Relaxed structures from a DFT study of B on Si's site in HfSiO4 (I41/amd)

They can include metastable forms, forms that only their symmetry keeps from distorting, and reference structures, such as a clean host or a free molecule. Many lattices were held, and may come from another functional. Learned potentials proposed many of the starting structures, and made any amorphous part.

A supercell with the defect (1 B, 30 Hf, 120 O and 29 Si atoms, charge +1, net moment 2 μB), relaxed in HSE06:
180
Lattice="9.8718 3.2906 8.9562 3.2906 -9.8718 -8.9562 -3.2906 9.8718 -8.9562" pbc="T T T"
O 0 0.433 -16.757
Si 0 1.647 -15.676
O 1.229 -1.643 -15.261
O 1.213 1.65 -14.594
Hf 3.281 1.654 -14.184
O 3.288 -0.426 -13.768
O -0.012 3.722 -13.098
Si 3.305 -1.643 -12.696
Hf 0 1.647 -12.686
O 2.078 -4.932 -12.274
O 2.083 1.648 -12.279
O 4.517 1.635 -12.282
O 4.58 -1.644 -11.685
O 2.114 -1.644 -11.59
Si 3.294 -4.929 -11.196
Si 3.298 1.641 -11.199
Hf -0.003 4.932 -11.195
O 0.005 0.433 -10.784
O 6.583 0.436 -10.845
O -0.005 2.86 -10.784
O 6.584 2.867 -10.796
O 3.292 -6.143 -10.116
O 3.301 -3.709 -10.122
O 3.305 0.421 -10.124
O 3.298 2.854 -10.117
Hf 3.29 -8.225 -9.702
Hf 3.275 -1.645 -9.684
Si 0 1.647 -9.701
Si 6.586 1.638 -9.725
Hf 3.288 4.938 -9.703
O 1.213 -1.645 -9.283
O 5.374 -1.644 -9.3
O -1.213 4.938 -9.283
O 1.214 4.931 -9.291
O 5.366 4.94 -9.29
O 5.365 -4.917 -8.642
O 1.216 1.645 -8.622
O 5.373 1.629 -8.643
O 7.797 1.629 -8.641
O -1.205 8.219 -8.61
Hf 3.282 -4.937 -8.211
Si 6.581 -1.644 -8.2
Hf 3.295 1.646 -8.216
Si 0.006 4.938 -8.205
Si 6.578 4.94 -8.207
O 3.29 -7.011 -7.801
O 3.29 -2.857 -7.8
O 3.294 -0.435 -7.8
O 3.293 3.721 -7.797
O 3.289 6.152 -7.786
O 6.58 -2.858 -7.129
O 6.582 -0.43 -7.129
O 0.001 3.723 -7.125
O 6.583 3.719 -7.134
O 0.016 6.15 -7.12
O 6.566 6.15 -7.12
Hf 6.573 -4.932 -6.723
Si 3.294 -1.647 -6.712
Hf 0 1.647 -6.716
Hf 6.589 1.644 -6.723
Si 3.29 4.934 -6.716
Hf 0.025 8.227 -6.688
O 2.062 -4.935 -6.305
O 4.494 -4.935 -6.31
O 2.079 1.632 -6.305
O 4.509 1.633 -6.312
O 8.668 1.647 -6.31
O 2.139 8.229 -6.205
O 4.445 8.227 -6.204
O 4.506 -1.651 -5.631
O 2.078 -1.647 -5.635
O 8.656 -1.637 -5.631
O 2.082 4.917 -5.623
O 4.499 4.918 -5.625
O 8.659 4.934 -5.638
B 3.292 8.228 -5.392
Si 3.279 -4.938 -5.227
Hf 6.581 -1.644 -5.212
Si 3.296 1.611 -5.232
Si 9.884 1.65 -5.227
Hf -0.011 4.932 -5.226
Hf 6.591 4.93 -5.228
O 6.583 -6.147 -4.814
O 6.577 -3.721 -4.814
O -0.006 0.433 -4.808
O 6.586 0.433 -4.814
O 0.006 2.86 -4.808
O 6.58 2.859 -4.814
O -0.003 7.011 -4.812
O 6.584 7.01 -4.812
O 3.291 7.075 -4.355
O 3.29 9.38 -4.354
O 3.278 -3.728 -4.137
O 9.867 -3.701 -4.137
O 3.295 0.413 -4.137
O 9.884 0.44 -4.137
O 3.295 2.826 -4.144
O 9.883 2.862 -4.142
Hf 3.289 4.836 -3.754
Si 6.578 -4.933 -3.732
Hf 3.295 -1.658 -3.721
Hf 9.867 -1.629 -3.721
Si 0 1.647 -3.727
Si 6.584 1.645 -3.732
Si 6.567 8.227 -3.74
O 1.212 -1.647 -3.318
O 5.369 -1.648 -3.311
O 7.793 -1.64 -3.311
O 1.223 4.949 -3.324
O 5.354 4.949 -3.325
O 7.788 4.936 -3.323
O 5.363 -4.937 -2.65
O 5.369 1.645 -2.65
O 5.291 8.228 -2.73
O 7.793 -4.932 -2.65
O 1.216 1.643 -2.648
O 7.799 1.649 -2.65
O 7.757 8.228 -2.633
Hf 9.868 -4.905 -2.224
Si 6.581 -1.644 -2.225
Hf 3.294 1.618 -2.224
Hf 9.875 1.652 -2.239
Si 6.574 4.943 -2.243
Hf 3.29 8.228 -2.184
O 3.288 6.148 -1.889
O 3.302 -2.867 -1.811
O 9.856 -2.844 -1.81
O 3.306 -0.444 -1.81
O 9.86 -0.421 -1.812
O 3.287 3.717 -1.84
O 6.574 3.73 -1.161
O 6.566 6.164 -1.168
O 6.57 10.293 -1.165
O 6.582 -2.858 -1.144
O 6.58 -0.43 -1.144
Si 3.286 4.946 -0.769
Si 3.303 -1.656 -0.725
Si 9.859 -1.632 -0.725
Hf 6.583 1.646 -0.747
Hf 6.596 8.229 -0.728
O 11.083 -4.924 -0.332
O 2.079 1.637 -0.332
O 4.506 1.644 -0.334
O 8.658 1.653 -0.334
O 4.497 8.228 -0.344
O 11.077 -1.635 0.346
O 8.655 4.939 0.334
O 4.499 4.955 0.313
O 4.514 -1.649 0.374
O 8.648 -1.639 0.373
Si 3.293 1.644 0.749
Hf 6.577 4.938 0.74
Hf 6.59 11.521 0.745
Hf 6.581 -1.644 0.781
Si 9.866 1.646 0.751
O 6.583 0.433 1.17
O 6.579 2.864 1.159
O 6.577 7.019 1.156
O 6.581 9.441 1.156
O 3.305 0.434 1.836
O 9.856 0.435 1.836
O 3.289 2.864 1.823
O 9.871 2.861 1.831
Si 6.581 1.65 2.24
Si 6.578 8.231 2.244
Hf 9.846 -1.643 2.268
O 5.362 4.951 2.644
O 7.793 4.952 2.651
O 5.372 1.666 3.331
O 7.789 1.667 3.333
O 7.793 8.231 3.321
Hf 9.882 1.652 3.73
Si 6.576 4.973 3.724
O 9.875 -0.427 4.144
O 6.576 3.757 4.812
Hf 6.582 1.748 5.203
O 8.649 1.635 5.632
O 8.655 4.941 6.309
Si 9.868 1.641 6.716
O 9.87 2.855 7.797
